Relaxed surfaces of SiFe2Co3 (P-3m1)

Miller indices refer to the conventional cell with roughly a = 4.0 Å, c = 4.9 Å. A slab's termination, or an adsorbate's site, needn't be the most stable one. Unless it was free, the lattice is the bulk crystal's, which may come from another functional.

A (10-12) slab (15 Co, 10 Fe and 5 Si atoms, net moment 48.9 μB), relaxed in RPBE:
30
Lattice="4.021 0 0 0 8.5461 0 0 0 22.2506" pbc="T T F"
Fe 2.011 0.018 7.019
Fe 2.011 2.874 7.053
Si 2.011 5.678 7.096
Co 0 1.464 7.215
Co 0 4.323 7.225
Co 0 7.068 7.182
Fe 0 0.019 9.066
Co 2.011 1.449 9.102
Si 0 2.884 9.107
Co 2.011 4.278 9.132
Fe 0 5.721 9.124
Co 2.011 7.158 9.119
Si 2.011 0.033 11.125
Co 0 1.437 11.098
Fe 2.011 2.857 11.115
Co 0 4.306 11.125
Fe 2.011 5.754 11.136
Co 0 7.174 11.152
Co 2.011 1.453 13.132
Fe 0 2.89 13.127
Co 2.011 4.333 13.119
Si 0 5.727 13.144
Co 2.011 7.162 13.148
Fe 0 0.046 13.185
Co 0 4.288 15.026
Co 0 7.147 15.036
Co 0 1.544 15.068
Fe 2.011 0.047 15.232
Si 2.011 2.933 15.155
Fe 2.011 5.737 15.198

A (10-12) slab with O added as an adsorbate (30 Co, 20 Fe, 1 O and 10 Si atoms, net moment 98.9 μB), relaxed in RPBE with the first 36 atoms held:
61
Lattice="8.042 0 0 0 8.5461 0 0 0 22.2506" pbc="T T F"
Fe 2.011 0.018 5.769
Fe 6.032 0.018 5.769
Fe 2.011 2.874 5.803
Fe 6.032 2.874 5.803
Si 2.011 5.678 5.846
Si 6.032 5.678 5.846
Co 0 7.068 5.932
Co 4.021 7.068 5.932
Co 0 1.464 5.965
Co 4.021 1.464 5.965
Co 0 4.323 5.975
Co 4.021 4.323 5.975
Fe 0 0.019 7.816
Fe 4.021 0.019 7.816
Co 2.011 1.449 7.852
Co 6.032 1.449 7.852
Si 0 2.884 7.857
Si 4.021 2.884 7.857
Co 2.011 4.278 7.882
Co 6.032 4.278 7.882
Fe 0 5.721 7.874
Fe 4.021 5.721 7.874
Co 2.011 7.158 7.869
Co 6.032 7.158 7.869
Co 0 1.437 9.848
Co 4.021 1.437 9.848
Si 2.011 0.033 9.875
Si 6.032 0.033 9.875
Fe 2.011 2.857 9.865
Fe 6.032 2.857 9.865
Co 0 4.306 9.875
Co 4.021 4.306 9.875
Fe 2.011 5.754 9.886
Fe 6.032 5.754 9.886
Co 0 7.174 9.902
Co 4.021 7.174 9.902
Fe 0.006 0.033 11.945
Fe 4.015 0.033 11.945
Co 6.032 1.446 11.878
Co 2.011 1.458 11.87
Fe 4.029 2.888 11.861
Fe 8.034 2.888 11.861
Co 2.011 4.331 11.865
Co 6.032 4.332 11.864
Si 0.007 5.739 11.906
Si 4.014 5.739 11.906
Co 2.011 7.162 11.892
Co 6.032 7.159 11.929
Co 4.028 1.555 13.81
Co 8.035 1.555 13.81
Co 4.024 4.272 13.765
Co 8.039 4.272 13.765
Si 2.011 2.917 13.879
Si 6.032 2.931 13.901
Fe 6.032 5.723 13.938
Co 0.002 7.146 13.856
Co 4.019 7.146 13.856
Fe 6.032 0.059 13.981
Fe 2.011 0.192 14.011
Fe 2.011 5.612 13.988
O 2.011 7.159 15.029

A (10-12) slab with O added as an adsorbate (30 Co, 20 Fe, 1 O and 10 Si atoms, net moment 98.3 μB), relaxed in RPBE with the first 36 atoms held:
61
Lattice="8.042 0 0 0 8.5461 0 0 0 22.2506" pbc="T T F"
Fe 2.011 0.018 5.769
Fe 6.032 0.018 5.769
Fe 2.011 2.874 5.803
Fe 6.032 2.874 5.803
Si 2.011 5.678 5.846
Si 6.032 5.678 5.846
Co 0 7.068 5.932
Co 4.021 7.068 5.932
Co 0 1.464 5.965
Co 4.021 1.464 5.965
Co 0 4.323 5.975
Co 4.021 4.323 5.975
Fe 0 0.019 7.816
Fe 4.021 0.019 7.816
Co 2.011 1.449 7.852
Co 6.032 1.449 7.852
Si 0 2.884 7.857
Si 4.021 2.884 7.857
Co 2.011 4.278 7.882
Co 6.032 4.278 7.882
Fe 0 5.721 7.874
Fe 4.021 5.721 7.874
Co 2.011 7.158 7.869
Co 6.032 7.158 7.869
Co 0 1.437 9.848
Co 4.021 1.437 9.848
Si 2.011 0.033 9.875
Si 6.032 0.033 9.875
Fe 2.011 2.857 9.865
Fe 6.032 2.857 9.865
Co 0 4.306 9.875
Co 4.021 4.306 9.875
Fe 2.011 5.754 9.886
Fe 6.032 5.754 9.886
Co 0 7.174 9.902
Co 4.021 7.174 9.902
Fe 0.007 0.047 11.924
Fe 4.02 0.037 11.944
Co 2.008 1.447 11.884
Co 6.035 1.451 11.878
Fe 0.002 2.89 11.872
Fe 4.021 2.888 11.863
Co 2.01 4.345 11.877
Co 6.033 4.326 11.863
Si 0.01 5.724 11.881
Si 4.023 5.741 11.911
Co 2.013 7.161 11.905
Co 6.033 7.157 11.904
Co 0.022 1.535 13.813
Co 4.031 1.568 13.805
Co 0.026 4.295 13.768
Co 4.027 4.255 13.76
Co 4.109 7.137 13.836
Co 7.99 7.136 13.763
Si 2.008 2.925 13.881
Si 6.057 2.928 13.898
Fe 6.045 5.705 13.931
Fe 2.023 0.082 14.046
Fe 6.041 0.071 13.973
Fe 2.026 5.71 14.041
O 2.643 7.157 15.08

A (10-12) slab (30 Co, 20 Fe and 10 Si atoms, net moment 98.4 μB), relaxed in RPBE with the first 36 atoms held:
60
Lattice="8.042 0 0 0 8.5461 0 0 0 22.2506" pbc="T T F"
Fe 2.011 0.018 5.769
Fe 6.032 0.018 5.769
Fe 2.011 2.874 5.803
Fe 6.032 2.874 5.803
Si 2.011 5.678 5.846
Si 6.032 5.678 5.846
Co 0 7.068 5.932
Co 4.021 7.068 5.932
Co 0 1.464 5.965
Co 4.021 1.464 5.965
Co 0 4.323 5.975
Co 4.021 4.323 5.975
Fe 0 0.019 7.816
Fe 4.021 0.019 7.816
Co 2.011 1.449 7.852
Co 6.032 1.449 7.852
Si 0 2.884 7.857
Si 4.021 2.884 7.857
Co 2.011 4.278 7.882
Co 6.032 4.278 7.882
Fe 0 5.721 7.874
Fe 4.021 5.721 7.874
Co 2.011 7.158 7.869
Co 6.032 7.158 7.869
Co 0 1.437 9.848
Co 4.021 1.437 9.848
Si 2.011 0.033 9.875
Si 6.032 0.033 9.875
Fe 2.011 2.857 9.865
Fe 6.032 2.857 9.865
Co 0 4.306 9.875
Co 4.021 4.306 9.875
Fe 2.011 5.754 9.886
Fe 6.032 5.754 9.886
Co 0 7.174 9.902
Co 4.021 7.174 9.902
Fe 0 0.047 11.933
Fe 4.021 0.046 11.933
Co 2.011 1.454 11.883
Co 6.031 1.455 11.882
Fe 0 2.891 11.877
Fe 4.021 2.891 11.877
Co 2.011 4.334 11.868
Co 6.032 4.333 11.867
Si 0.001 5.732 11.893
Si 4.02 5.732 11.893
Co 2.01 7.164 11.899
Co 6.032 7.164 11.899
Co 0 1.547 13.821
Co 4.021 1.545 13.821
Co 0 4.289 13.776
Co 4.021 4.29 13.775
Co 0.001 7.153 13.789
Co 4.02 7.152 13.787
Si 2.011 2.933 13.905
Si 6.031 2.933 13.903
Fe 2.011 5.741 13.944
Fe 6.032 5.739 13.942
Fe 2.011 0.049 13.982
Fe 6.032 0.05 13.981
